Relaxed structures from a DFT study of Mn on Mo's site at the 1/2⟨111⟩ screw dislocation in Mo (Im-3m)

They can include metastable forms and reference structures, such as a clean host or a free molecule. Learned potentials proposed many of the starting structures, and made any amorphous part.

The defect in the dipole's cell (MnMo692, net moment 2.1 μB), relaxed in PBEsol with the first 510 atoms held:
693
Lattice="26.8772 -24.396 1.3538 26.8772 24.396 -1.3538 0 0 8.1315" pbc="T T T"
Mo 27.551 21.079 -1.038
Mo 37.763 12.198 -0.619
Mo 14.741 12.197 -0.55
Mo 18.612 9.994 -0.378
Mo 33.944 9.976 -0.445
Mo 18.611 14.401 -0.379
Mo 33.944 14.419 -0.445
Mo 18.619 5.584 -0.28
Mo 22.465 7.778 -0.258
Mo 30.125 7.75 -0.296
Mo 26.304 9.98 -0.275
Mo 22.466 12.197 -0.3
Mo 30.128 12.197 -0.337
Mo 26.304 14.414 -0.275
Mo 22.464 16.616 -0.258
Mo 30.125 16.645 -0.294
Mo 30.104 3.303 -0.164
Mo 26.291 5.543 -0.197
Mo 26.291 18.851 -0.195
Mo 30.104 21.093 -0.162
Mo 18.591 1.157 -0.052
Mo 9.552 3.385 -0.087
Mo 22.445 3.35 -0.132
Mo 44.13 5.527 -0.096
Mo 26.25 1.105 -0.048
Mo 26.25 23.29 -0.046
Mo 40.315 3.336 0.076
Mo 9.573 7.785 0.066
Mo 33.864 -3.379 0.217
Mo 18.54 -3.298 0.217
Mo 37.721 -1.165 0.218
Mo 14.756 -1.093 0.219
Mo 40.31 7.77 0.152
Mo 46.767 -3.369 0.291
Mo 13.46 5.582 0.335
Mo 13.452 9.99 0.295
Mo 36.489 9.981 0.348
Mo 36.489 14.414 0.348
Mo 42.921 -1.168 0.367
Mo 4.481 -1.073 0.375
Mo 50.574 -1.123 0.409
Mo 36.49 5.544 0.408
Mo 14.707 -5.544 0.492
Mo 46.715 1.072 0.525
Mo 8.275 1.167 0.533
Mo 17.328 7.789 0.514
Mo 32.672 7.75 0.537
Mo 17.321 12.197 0.467
Mo 32.672 12.197 0.495
Mo 32.671 16.646 0.538
Mo 37.745 -9.991 0.606
Mo 37.737 -5.582 0.565
Mo 21.183 9.991 0.593
Mo 28.854 9.975 0.601
Mo 25.027 12.197 0.622
Mo 21.183 14.403 0.593
Mo 28.854 14.42 0.602
Mo 10.887 -7.77 0.749
Mo 36.44 1.092 0.681
Mo 13.476 1.164 0.683
Mo 32.656 3.297 0.683
Mo 17.332 3.379 0.684
Mo 28.844 5.531 0.683
Mo 21.181 5.573 0.682
Mo 25.023 7.767 0.661
Mo 25.022 16.627 0.661
Mo 21.18 18.821 0.681
Mo 28.843 18.864 0.685
Mo 41.624 -7.786 0.834
Mo 10.882 -3.336 0.824
Mo 28.804 1.088 0.845
Mo 24.998 3.333 0.777
Mo 42.866 3.307 0.773
Mo 8.274 5.585 0.841
Mo 24.997 21.062 0.779
Mo 24.946 -1.106 0.948
Mo 21.143 1.14 0.86
Mo 42.856 7.758 0.922
Mo 7.066 -5.528 0.996
Mo 41.644 -3.385 0.987
Mo 32.605 -1.158 0.952
Mo 17.288 -1.068 1.019
Mo 45.495 -5.585 1.072
Mo 39.037 1.108 1.125
Mo 12.16 3.405 1.129
Mo 39.036 5.555 1.128
Mo 12.16 7.783 1.13
Mo 39.037 9.986 1.128
Mo 49.321 -3.351 1.222
Mo 7.031 -1.067 1.238
Mo 17.254 -5.528 1.26
Mo 36.428 -3.385 1.264
Mo 45.468 -1.158 1.301
Mo 35.217 7.758 1.334
Mo 16.033 9.992 1.327
Mo 35.216 12.198 1.302
Mo 16.033 14.403 1.326
Mo 35.217 16.638 1.335
Mo 36.449 -7.785 1.418
Mo 13.438 -3.337 1.432
Mo 3.176 1.141 1.397
Mo 49.269 1.088 1.41
Mo 16.046 5.584 1.418
Mo 31.4 9.973 1.448
Mo 31.4 14.422 1.449
Mo 13.434 -12.198 1.52
Mo 13.433 -7.771 1.506
Mo 35.207 3.307 1.482
Mo 31.394 5.524 1.536
Mo 19.9 7.787 1.502
Mo 23.747 9.985 1.53
Mo 19.897 12.197 1.456
Mo 27.58 12.197 1.513
Mo 23.747 14.409 1.53
Mo 19.899 16.607 1.502
Mo 31.394 18.871 1.538
Mo 40.328 -9.991 1.648
Mo 41.633 1.091 1.572
Mo 10.846 1.166 1.581
Mo 45.417 3.297 1.571
Mo 6.988 3.379 1.576
Mo 19.891 3.368 1.649
Mo 23.737 5.558 1.61
Mo 27.576 7.757 1.552
Mo 27.576 16.637 1.553
Mo 23.736 18.836 1.611
Mo 40.336 -5.583 1.687
Mo 31.358 1.073 1.729
Mo 16.045 1.166 1.726
Mo 27.551 3.316 1.671
Mo 27.551 21.079 1.672
Mo 27.5 -23.273 1.845
Mo 9.613 -5.544 1.763
Mo 27.5 -1.123 1.845
Mo 23.697 1.122 1.766
Mo 41.583 5.543 1.848
Mo 44.204 -7.79 1.866
Mo 35.151 -1.167 1.885
Mo 19.838 -1.074 1.882
Mo 10.861 5.582 1.923
Mo 41.585 9.981 1.909
Mo 44.208 -3.379 2.035
Mo 5.78 -3.297 2.04
Mo 40.35 -1.167 2.029
Mo 9.564 -1.092 2.039
Mo 15.989 -3.308 2.129
Mo 37.763 7.77 2.105
Mo 37.763 12.198 2.091
Mo 35.15 -5.585 2.193
Mo 1.927 -1.089 2.201
Mo 48.02 -1.142 2.214
Mo 37.759 3.336 2.178
Mo 14.747 7.785 2.193
Mo 14.741 12.197 2.161
Mo 15.98 -7.759 2.277
Mo 51.823 1.105 2.303
Mo 5.729 1.157 2.31
Mo 14.768 3.384 2.347
Mo 18.612 9.994 2.332
Mo 33.944 9.976 2.265
Mo 18.611 14.401 2.332
Mo 33.944 14.419 2.266
Mo 44.165 1.067 2.373
Mo 33.943 5.527 2.351
Mo 18.619 5.584 2.431
Mo 30.125 7.75 2.415
Mo 26.304 9.98 2.436
Mo 22.466 12.197 2.411
Mo 30.128 12.197 2.373
Mo 26.304 14.414 2.436
Mo 30.125 16.645 2.417
Mo 39.037 -12.198 2.483
Mo 12.16 -9.986 2.483
Mo 39.036 -7.784 2.481
Mo 12.16 -5.555 2.483
Mo 39.037 -3.406 2.482
Mo 12.159 -1.109 2.486
Mo 30.104 3.303 2.546
Mo 26.291 5.543 2.514
Mo 22.465 7.778 2.452
Mo 22.464 16.616 2.452
Mo 26.291 18.851 2.515
Mo 30.104 21.093 2.549
Mo 33.908 1.067 2.592
Mo 9.552 3.385 2.624
Mo 22.445 3.35 2.579
Mo 44.13 5.527 2.615
Mo 26.25 1.105 2.663
Mo 18.591 1.157 2.659
Mo 26.25 23.29 2.665
Mo 42.922 -5.586 2.769
Mo 8.331 -3.307 2.838
Mo 22.392 -1.089 2.766
Mo 30.053 -1.141 2.751
Mo 40.315 3.336 2.786
Mo 9.573 7.785 2.777
Mo 33.864 -3.379 2.928
Mo 18.54 -3.298 2.928
Mo 37.721 -1.165 2.929
Mo 14.756 -1.093 2.93
Mo 40.31 7.77 2.862
Mo 46.767 -3.369 3.001
Mo 13.46 5.582 3.046
Mo 13.452 9.99 3.005
Mo 42.921 -1.168 3.078
Mo 4.481 -1.073 3.086
Mo 50.574 -1.123 3.12
Mo 36.49 5.544 3.118
Mo 36.489 9.981 3.058
Mo 36.489 14.414 3.059
Mo 14.707 -5.544 3.203
Mo 46.715 1.072 3.236
Mo 8.275 1.167 3.243
Mo 17.328 7.789 3.224
Mo 32.672 7.75 3.247
Mo 17.321 12.197 3.178
Mo 32.672 12.197 3.205
Mo 32.671 16.646 3.249
Mo 37.745 -14.406 3.317
Mo 14.708 -9.982 3.263
Mo 37.745 -9.991 3.316
Mo 37.737 -5.582 3.276
Mo 21.183 9.991 3.303
Mo 28.854 9.975 3.312
Mo 25.027 12.197 3.332
Mo 21.183 14.403 3.303
Mo 28.854 14.42 3.313
Mo 36.441 1.092 3.392
Mo 13.476 1.164 3.394
Mo 32.656 3.297 3.394
Mo 17.332 3.379 3.394
Mo 28.844 5.531 3.393
Mo 21.181 5.573 3.393
Mo 25.023 7.767 3.371
Mo 25.022 16.627 3.372
Mo 21.18 18.821 3.392
Mo 28.844 18.864 3.396
Mo 10.887 -7.77 3.459
Mo 41.624 -7.786 3.545
Mo 10.882 -3.336 3.535
Mo 24.998 3.333 3.488
Mo 42.866 3.307 3.483
Mo 24.997 21.062 3.489
Mo 21.143 1.14 3.571
Mo 28.804 1.088 3.556
Mo 8.274 5.585 3.552
Mo 42.856 7.758 3.633
Mo 7.066 -5.528 3.707
Mo 41.644 -3.385 3.697
Mo 32.605 -1.158 3.663
Mo 17.288 -1.068 3.73
Mo 24.946 -1.106 3.658
Mo 45.495 -5.585 3.782
Mo 39.037 1.108 3.835
Mo 12.16 3.405 3.839
Mo 39.036 5.555 3.839
Mo 12.16 7.783 3.84
Mo 39.037 9.986 3.839
Mo 49.321 -3.351 3.932
Mo 7.031 -1.067 3.949
Mo 17.254 -5.528 3.97
Mo 36.429 -3.385 3.975
Mo 45.468 -1.158 4.011
Mo 35.217 7.758 4.045
Mo 16.033 9.992 4.037
Mo 35.216 12.198 4.013
Mo 16.033 14.403 4.036
Mo 35.217 16.638 4.045
Mo 36.449 -7.785 4.129
Mo 13.438 -3.337 4.143
Mo 3.176 1.141 4.108
Mo 49.269 1.088 4.12
Mo 16.046 5.584 4.129
Mo 13.434 -12.198 4.23
Mo 13.433 -7.771 4.217
Mo 35.207 3.307 4.193
Mo 31.394 5.524 4.246
Mo 19.9 7.787 4.213
Mo 23.747 9.985 4.24
Mo 31.4 9.973 4.158
Mo 19.897 12.197 4.166
Mo 27.58 12.197 4.223
Mo 23.747 14.409 4.24
Mo 31.4 14.422 4.159
Mo 19.899 16.607 4.212
Mo 31.394 18.871 4.248
Mo 41.633 1.091 4.283
Mo 10.846 1.166 4.292
Mo 45.417 3.297 4.281
Mo 6.988 3.379 4.286
Mo 23.737 5.558 4.321
Mo 27.576 7.757 4.262
Mo 27.576 16.637 4.264
Mo 23.736 18.836 4.321
Mo 40.328 -9.991 4.359
Mo 40.336 -5.583 4.398
Mo 31.358 1.073 4.439
Mo 16.045 1.166 4.437
Mo 27.551 3.316 4.381
Mo 19.891 3.368 4.359
Mo 27.551 21.079 4.383
Mo 9.613 -5.544 4.473
Mo 23.697 1.122 4.476
Mo 27.5 -23.273 4.556
Mo 44.204 -7.79 4.576
Mo 35.151 -1.167 4.596
Mo 19.838 -1.074 4.593
Mo 27.5 -1.123 4.556
Mo 41.583 5.543 4.558
Mo 10.861 5.582 4.634
Mo 41.585 9.981 4.619
Mo 44.209 -3.379 4.746
Mo 40.351 -1.167 4.739
Mo 9.564 -1.092 4.749
Mo 5.78 -3.298 4.751
Mo 15.989 -3.308 4.839
Mo 37.763 7.77 4.815
Mo 37.763 12.198 4.802
Mo 35.15 -5.585 4.903
Mo 1.927 -1.089 4.911
Mo 48.02 -1.142 4.924
Mo 37.759 3.336 4.889
Mo 14.747 7.785 4.903
Mo 14.741 12.197 4.871
Mo 15.98 -7.759 4.987
Mo 51.823 1.105 5.013
Mo 5.729 1.157 5.021
Mo 18.612 9.994 5.043
Mo 33.944 9.976 4.976
Mo 18.611 14.401 5.042
Mo 33.944 14.419 4.976
Mo 44.165 1.067 5.083
Mo 14.768 3.384 5.058
Mo 33.943 5.527 5.062
Mo 18.619 5.584 5.141
Mo 30.125 7.75 5.125
Mo 26.304 9.98 5.146
Mo 22.466 12.197 5.121
Mo 30.128 12.197 5.084
Mo 26.304 14.414 5.146
Mo 30.125 16.645 5.127
Mo 39.037 -12.198 5.193
Mo 12.16 -9.986 5.193
Mo 39.036 -7.784 5.192
Mo 12.16 -5.555 5.193
Mo 39.037 -3.406 5.193
Mo 12.159 -1.109 5.196
Mo 26.291 5.543 5.224
Mo 22.465 7.778 5.163
Mo 22.464 16.616 5.163
Mo 26.291 18.851 5.226
Mo 33.908 1.067 5.302
Mo 30.104 3.303 5.257
Mo 9.552 3.385 5.334
Mo 22.445 3.35 5.289
Mo 44.13 5.527 5.325
Mo 30.104 21.093 5.259
Mo 26.25 1.105 5.373
Mo 18.591 1.157 5.369
Mo 26.25 23.29 5.375
Mo 42.922 -5.586 5.48
Mo 8.331 -3.307 5.549
Mo 22.392 -1.089 5.476
Mo 30.053 -1.141 5.462
Mo 40.315 3.336 5.497
Mo 9.573 7.785 5.487
Mo 33.864 -3.379 5.638
Mo 18.54 -3.298 5.638
Mo 37.721 -1.164 5.639
Mo 14.756 -1.093 5.64
Mo 40.31 7.77 5.573
Mo 46.767 -3.369 5.712
Mo 13.452 9.99 5.716
Mo 42.921 -1.168 5.788
Mo 4.481 -1.073 5.796
Mo 50.574 -1.123 5.83
Mo 36.49 5.544 5.829
Mo 13.46 5.582 5.756
Mo 36.489 9.981 5.769
Mo 36.489 14.414 5.769
Mo 14.707 -5.544 5.913
Mo 46.715 1.072 5.946
Mo 17.328 7.789 5.935
Mo 17.321 12.197 5.888
Mo 32.672 12.197 5.916
Mo 37.745 -14.406 6.027
Mo 14.708 -9.982 5.973
Mo 37.745 -9.991 6.027
Mo 37.737 -5.582 5.986
Mo 8.275 1.167 5.954
Mo 32.672 7.75 5.958
Mo 21.183 9.991 6.014
Mo 28.854 9.975 6.022
Mo 25.027 12.197 6.043
Mo 21.183 14.403 6.014
Mo 28.854 14.42 6.024
Mo 32.671 16.646 5.96
Mo 36.44 1.092 6.102
Mo 13.476 1.164 6.105
Mo 32.656 3.297 6.104
Mo 17.332 3.379 6.105
Mo 28.844 5.531 6.104
Mo 21.181 5.573 6.103
Mo 25.023 7.767 6.082
Mo 25.022 16.627 6.083
Mo 21.18 18.821 6.103
Mo 28.844 18.864 6.107
Mo 10.887 -7.77 6.17
Mo 10.882 -3.336 6.245
Mo 24.998 3.333 6.198
Mo 42.866 3.307 6.194
Mo 24.997 21.062 6.2
Mo 41.624 -7.786 6.255
Mo 21.143 1.14 6.281
Mo 28.804 1.088 6.266
Mo 8.274 5.585 6.262
Mo 42.856 7.758 6.343
Mo 7.066 -5.528 6.417
Mo 41.644 -3.385 6.408
Mo 32.605 -1.158 6.374
Mo 17.288 -1.068 6.44
Mo 24.946 -1.106 6.369
Mo 45.495 -5.585 6.493
Mo 39.037 1.108 6.546
Mo 39.036 5.555 6.55
Mo 39.037 9.986 6.549
Mo 49.321 -3.351 6.643
Mo 12.16 3.405 6.55
Mo 12.16 7.783 6.551
Mo 17.254 -5.528 6.681
Mo 36.428 -3.385 6.685
Mo 45.468 -1.158 6.722
Mo 7.031 -1.067 6.659
Mo 16.033 9.992 6.748
Mo 35.216 12.198 6.724
Mo 16.033 14.403 6.747
Mo 36.449 -7.785 6.839
Mo 3.176 1.141 6.819
Mo 49.269 1.088 6.83
Mo 16.046 5.584 6.839
Mo 35.217 7.758 6.756
Mo 35.217 16.638 6.756
Mo 13.434 -12.198 6.941
Mo 13.433 -7.771 6.927
Mo 13.438 -3.337 6.854
Mo 35.207 3.307 6.903
Mo 19.9 7.787 6.924
Mo 31.4 9.973 6.869
Mo 19.897 12.197 6.877
Mo 27.58 12.197 6.934
Mo 31.4 14.422 6.87
Mo 19.899 16.607 6.923
Mo 41.633 1.091 6.994
Mo 10.846 1.166 7.003
Mo 45.417 3.297 6.992
Mo 6.988 3.379 6.997
Mo 31.394 5.524 6.957
Mo 23.737 5.558 7.032
Mo 27.576 7.757 6.973
Mo 23.747 9.985 6.951
Mo 23.747 14.409 6.951
Mo 27.576 16.637 6.974
Mo 23.736 18.836 7.032
Mo 31.394 18.871 6.959
Mo 40.328 -9.991 7.069
Mo 40.336 -5.583 7.108
Mo 31.358 1.073 7.149
Mo 16.045 1.166 7.148
Mo 27.551 3.316 7.092
Mo 19.891 3.368 7.07
Mo 9.613 -5.544 7.184
Mo 23.697 1.122 7.187
Mo 27.5 -23.273 7.266
Mo 44.204 -7.79 7.287
Mo 35.152 -1.167 7.306
Mo 19.838 -1.074 7.304
Mo 27.5 -1.123 7.266
Mo 41.583 5.543 7.269
Mo 10.861 5.582 7.345
Mo 41.585 9.981 7.329
Mo 40.351 -1.167 7.449
Mo 44.209 -3.379 7.457
Mo 5.78 -3.297 7.462
Mo 15.989 -3.308 7.55
Mo 9.564 -1.092 7.46
Mo 37.763 7.77 7.526
Mo 35.15 -5.585 7.614
Mo 1.927 -1.089 7.622
Mo 48.02 -1.142 7.634
Mo 37.759 3.336 7.599
Mo 14.747 7.785 7.614
Mo 15.98 -7.759 7.698
Mo 51.823 1.105 7.724
Mo 5.729 1.157 7.732
Mo 44.165 1.067 7.793
Mo 14.768 3.384 7.769
Mo 33.943 5.527 7.772
Mo 39.037 -12.198 7.903
Mo 12.16 -9.986 7.904
Mo 39.036 -7.784 7.902
Mo 12.16 -5.555 7.904
Mo 39.037 -3.406 7.904
Mo 12.159 -1.109 7.907
Mo 33.908 1.067 8.012
Mo 42.922 -5.586 8.191
Mo 22.392 -1.089 8.187
Mo 30.053 -1.141 8.172
Mo 8.33 -3.307 8.26
Mo 37.745 -14.406 8.737
Mo 14.708 -9.982 8.684
Mo 4.429 3.369 0.609
Mo 46.681 5.526 0.72
Mo 28.751 -3.352 1.032
Mo 24.906 -18.848 1.096
Mo 24.906 -5.548 1.098
Mo 21.093 -3.306 1.065
Mo 32.577 -18.811 1.181
Mo 21.074 -16.643 1.194
Mo 28.731 -16.615 1.157
Mo 24.907 -14.39 1.191
Mo 21.072 -12.198 1.236
Mo 28.7 -12.198 1.216
Mo 24.907 -10.006 1.191
Mo 21.075 -7.753 1.196
Mo 28.73 -7.781 1.157
Mo 32.577 -5.585 1.18
Mo 17.254 -14.419 1.344
Mo 32.581 -14.401 1.279
Mo 17.254 -9.978 1.345
Mo 32.581 -9.996 1.278
Mo 36.454 -12.198 1.45
Mo 23.646 -21.078 1.939
Mo 23.646 -3.319 1.941
Mo 27.459 -18.832 2
Mo 27.459 -5.564 2.001
Mo 31.305 -3.37 1.962
Mo 23.624 -16.632 2.058
Mo 31.293 -16.605 2.109
Mo 27.444 -14.4 2.084
Mo 23.628 -12.198 2.1
Mo 27.443 -9.996 2.084
Mo 23.624 -7.764 2.06
Mo 31.293 -7.791 2.108
Mo 19.804 -5.527 2.076
Mo 19.801 -14.421 2.162
Mo 31.293 -12.198 2.155
Mo 19.802 -9.975 2.163
Mo 35.162 -14.403 2.285
Mo 15.982 -12.198 2.308
Mo 35.162 -9.993 2.285
Mo 47.97 3.304 2.419
Mo 26.199 -21.06 2.832
Mo 26.198 -3.336 2.834
Mo 22.354 -18.862 2.927
Mo 30.015 -18.819 2.929
Mo 26.174 -16.618 2.949
Mo 30.014 -5.577 2.928
Mo 22.354 -5.534 2.929
Mo 22.351 -14.416 3.008
Mo 30.005 -14.4 3.018
Mn 26.171 -12.198 2.989
Mo 22.351 -9.98 3.009
Mo 30.005 -9.996 3.018
Mo 26.174 -7.777 2.95
Mo 18.527 -16.646 3.072
Mo 33.868 -16.605 3.098
Mo 18.528 -12.198 3.115
Mo 33.873 -12.198 3.144
Mo 18.527 -7.752 3.074
Mo 33.867 -7.791 3.097
Mo 4.429 3.37 3.32
Mo 46.681 5.526 3.43
Mo 28.752 -21.044 3.742
Mo 28.751 -3.352 3.742
Mo 24.906 -18.847 3.806
Mo 24.906 -5.549 3.808
Mo 21.093 -3.305 3.776
Mo 32.577 -18.81 3.892
Mo 21.075 -16.643 3.905
Mo 28.729 -16.611 3.868
Mo 24.898 -14.405 3.882
Mo 21.076 -12.198 3.947
Mo 28.72 -12.198 3.908
Mo 24.898 -9.991 3.883
Mo 21.075 -7.754 3.907
Mo 28.728 -7.785 3.868
Mo 32.576 -5.586 3.89
Mo 32.581 -14.401 3.989
Mo 32.58 -9.996 3.989
Mo 17.255 -14.42 4.054
Mo 17.255 -9.978 4.055
Mo 36.455 -12.198 4.161
Mo 23.646 -21.078 4.649
Mo 27.459 -18.833 4.71
Mo 27.459 -5.564 4.711
Mo 31.305 -3.37 4.672
Mo 23.645 -3.319 4.651
Mo 23.622 -16.636 4.77
Mo 31.294 -16.606 4.819
Mo 27.434 -14.383 4.775
Mo 23.646 -12.198 4.792
Mo 27.433 -10.012 4.775
Mo 23.622 -7.76 4.771
Mo 31.293 -7.79 4.819
Mo 19.804 -5.526 4.786
Mo 19.8 -14.421 4.872
Mo 31.298 -12.198 4.867
Mo 19.801 -9.975 4.873
Mo 35.162 -14.403 4.996
Mo 15.983 -12.198 5.019
Mo 35.162 -9.994 4.995
Mo 47.97 3.304 5.13
Mo 26.199 -21.06 5.543
Mo 26.198 -3.336 5.544
Mo 22.355 -18.862 5.637
Mo 30.015 -18.819 5.639
Mo 30.014 -5.577 5.638
Mo 22.354 -5.535 5.64
Mo 26.174 -16.621 5.659
Mo 22.348 -14.417 5.718
Mo 30.008 -14.401 5.727
Mo 26.17 -12.198 5.69
Mo 22.348 -9.979 5.719
Mo 30.008 -9.995 5.727
Mo 26.173 -7.774 5.66
Mo 18.527 -16.646 5.783
Mo 33.868 -16.605 5.809
Mo 18.529 -12.198 5.826
Mo 18.527 -7.752 5.784
Mo 33.867 -7.791 5.807
Mo 33.872 -12.198 5.855
Mo 4.429 3.37 6.03
Mo 46.681 5.526 6.141
Mo 28.752 -21.044 6.453
Mo 24.906 -18.848 6.517
Mo 24.906 -5.548 6.518
Mo 28.751 -3.352 6.453
Mo 21.093 -3.306 6.486
Mo 32.578 -18.81 6.602
Mo 21.074 -16.643 6.615
Mo 28.726 -16.607 6.575
Mo 24.897 -14.409 6.594
Mo 28.724 -12.198 6.62
Mo 24.896 -9.987 6.595
Mo 21.075 -7.753 6.617
Mo 28.726 -7.789 6.576
Mo 32.577 -5.586 6.6
Mo 32.582 -14.4 6.7
Mo 21.081 -12.198 6.654
Mo 32.581 -9.996 6.699
Mo 17.255 -14.42 6.765
Mo 17.255 -9.977 6.766
Mo 36.454 -12.198 6.871
Mo 23.646 -21.078 7.36
Mo 27.46 -18.833 7.421
Mo 27.459 -5.563 7.421
Mo 31.305 -3.37 7.383
Mo 23.646 -3.318 7.362
Mo 23.626 -16.628 7.482
Mo 31.294 -16.606 7.53
Mo 27.446 -14.404 7.503
Mo 23.624 -12.198 7.52
Mo 27.446 -9.992 7.503
Mo 23.626 -7.768 7.484
Mo 31.293 -7.79 7.529
Mo 19.803 -5.526 7.497
Mo 19.8 -14.421 7.583
Mo 31.288 -12.198 7.579
Mo 19.801 -9.975 7.584
Mo 35.162 -14.403 7.706
Mo 15.983 -12.198 7.729
Mo 35.162 -9.993 7.705
Mo 47.97 3.304 7.84
Mo 26.199 -21.06 8.253
Mo 22.354 -18.862 8.347
Mo 30.015 -18.818 8.349
Mo 30.014 -5.578 8.348
Mo 22.354 -5.535 8.35
Mo 26.198 -3.336 8.255
Mo 26.174 -16.621 8.371
Mo 22.348 -14.417 8.431
Mo 30.007 -14.401 8.44
Mo 26.17 -12.198 8.419
Mo 22.348 -9.979 8.431
Mo 30.007 -9.995 8.44
Mo 26.174 -7.774 8.372
Mo 18.527 -16.645 8.493
Mo 33.867 -16.605 8.519
Mo 18.529 -12.198 8.536
Mo 18.527 -7.752 8.495
Mo 33.867 -7.791 8.518
Mo 33.872 -12.198 8.565
Mo 28.753 -21.044 9.163
